Relaxed crystal structures

KCuTe (P-6m2), relaxed in r2SCAN+rVV10:
{"group": "P-6m2", "cell": {"a": 4.411, "c": 5.01}, "sites": [["K", "1a", 0, 0, 0], ["Cu", "1d", "1/3", "2/3", 0.5], ["Te", "1f", "2/3", "1/3", 0.5]]}
